Relaxed surfaces of NiTe2 (Pnnm)

Miller indices refer to the conventional cell with roughly a = 5.4 Å, b = 6.3 Å, c = 3.9 Å. A slab's termination, or an adsorbate's site, needn't be the most stable one. Unless it was free, the lattice is the bulk crystal's, which may come from another functional.

A (100) slab (6 Ni and 12 Te atoms), relaxed in r2SCAN+rVV10 with the first 6 atoms held:
18
Lattice="3.9025 0 0 0 6.4685 0 0 0 29.0468" pbc="T T F"
Te 1.951 5.582 12.458
Te 0 2.348 12.729
Ni 0 0 13.925
Te 0 4.121 15.121
Te 1.951 0.887 15.393
Ni 1.951 3.234 16.589
Te 2.031 5.761 7.091
Te 3.154 1.968 7.498
Ni 0.074 6.329 8.713
Te 0.022 4.017 9.729
Te 2.012 0.884 10.052
Ni 1.968 3.249 11.268
Te 1.953 5.439 17.94
Te 0.001 2.166 17.997
Ni 1.951 3.24 19.322
Ni 0 6.43 19.288
Te 1.95 1.022 20.628
Te 3.902 4.269 20.624

A (010) slab (4 Ni and 8 Te atoms), relaxed in r2SCAN+rVV10:
12
Lattice="3.9025 0 0 0 5.3276 0 0 0 25.7362" pbc="T T F"
Te 0 1.41 7.102
Ni 1.951 2.585 8.222
Te 0 4.149 8.719
Te 1.951 1.425 10.417
Ni 0 5.271 11.216
Te 1.951 3.807 12.114
Te 0 1.143 13.622
Ni 1.951 2.607 14.52
Te 0 4.088 15.319
Te 1.951 1.485 17.018
Ni 0 5.249 17.515
Te 1.951 4.074 18.635

A (120) slab (20 Ni and 40 Te atoms), relaxed in r2SCAN+rVV10:
60
Lattice="7.8049 0 0 0 12.465 0 0 0 28.0834" pbc="T T F"
Te 1.951 10.505 8.109
Te 1.951 7.36 8.345
Te 5.854 7.361 8.305
Te 0.028 4.34 8.354
Te 3.875 4.34 8.354
Te 5.854 10.549 8.413
Te 4.016 1.504 8.617
Te 7.691 1.504 8.617
Ni 0.003 8.973 8.744
Ni 3.899 8.973 8.744
Ni 1.951 0.314 9.155
Ni 1.951 5.119 9.928
Ni 5.854 5.131 9.892
Te 5.854 11.873 11.124
Ni 3.927 1.197 11.215
Ni 7.78 1.197 11.215
Te 0.005 8.847 11.198
Te 3.897 8.847 11.198
Te 1.951 2.915 11.316
Te 5.854 2.925 11.311
Te 3.908 5.899 11.421
Te 7.8 5.899 11.421
Te 1.951 11.94 11.415
Ni 1.951 9.64 12.643
Ni 5.854 9.708 12.659
Te 3.915 1.003 13.915
Te 7.792 1.003 13.915
Te 1.951 4.034 14.012
Te 5.854 4.035 14.016
Ni 0 5.752 14.042
Ni 3.902 5.752 14.042
Te 1.951 7.468 14.068
Te 5.854 7.469 14.072
Te 0.013 10.5 14.169
Te 3.89 10.5 14.169
Ni 1.951 1.795 15.424
Ni 5.854 1.863 15.44
Te 0.005 5.604 16.662
Te 3.897 5.604 16.662
Te 5.854 12.028 16.668
Te 1.951 8.578 16.772
Te 5.854 8.588 16.768
Te 3.908 2.656 16.885
Te 7.799 2.656 16.885
Ni 0.025 10.306 16.869
Ni 3.878 10.306 16.869
Te 1.951 12.095 16.959
Ni 1.951 6.372 18.192
Ni 5.854 6.384 18.156
Ni 5.854 11.189 18.929
Ni 3.906 2.53 19.34
Ni 7.802 2.53 19.34
Te 0.114 9.999 19.466
Te 3.789 9.999 19.466
Te 1.951 0.954 19.671
Te 5.854 4.143 19.739
Te 3.93 7.163 19.73
Te 7.777 7.163 19.73
Te 1.951 4.142 19.778
Te 5.854 0.998 19.975

A (210) slab (20 Ni and 40 Te atoms), relaxed in r2SCAN+rVV10:
60
Lattice="3.9025 0 0 0 27.9822 0 0 0 26.5756" pbc="T T F"
Te 1.951 14.92 7.377
Te 1.951 0.798 7.58
Te 0 6.652 8.144
Te 0 20.381 8.058
Ni 0 2.17 8.551
Ni 0 15.906 8.656
Te 0 25.533 8.765
Te 0 11.653 8.984
Te 1.951 3.611 9.218
Te 1.951 17.323 9.366
Te 1.951 22.609 9.518
Ni 1.951 27.03 9.541
Te 1.951 8.802 9.624
Ni 1.951 19.967 9.688
Ni 1.951 6.187 9.766
Te 0 0.485 10.402
Te 0 14.124 10.401
Ni 0 23.888 10.748
Ni 0 10.076 10.948
Te 0 19.718 11.293
Te 0 5.829 11.363
Te 1.951 25.329 11.631
Te 1.951 11.382 11.997
Ni 1.951 0.066 12.115
Ni 1.951 13.959 12.124
Te 1.951 2.711 12.221
Te 1.951 16.627 12.259
Te 0 22.29 12.732
Te 0 8.372 12.846
Ni 0 4.057 13.288
Ni 0 18.048 13.288
Te 0 27.725 13.729
Te 0 13.807 13.844
Te 1.951 19.47 14.317
Te 1.951 5.404 14.354
Ni 1.951 8.049 14.461
Ni 1.951 22.138 14.451
Te 1.951 24.715 14.579
Te 1.951 10.767 14.945
Te 0 2.285 15.212
Te 0 16.379 15.282
Ni 0 26.02 15.628
Ni 0 12.209 15.827
Te 0 7.63 16.174
Te 0 21.973 16.175
Ni 1.951 1.928 16.809
Ni 1.951 16.13 16.887
Ni 1.951 9.067 17.035
Te 1.951 27.295 16.952
Te 1.951 13.488 17.058
Te 1.951 18.774 17.21
Te 1.951 4.504 17.357
Te 0 24.444 17.591
Te 0 10.564 17.81
Ni 0 20.191 17.92
Ni 0 5.945 18.025
Te 0 1.462 18.432
Te 0 15.716 18.518
Te 1.951 7.317 18.995
Te 1.951 21.177 19.198
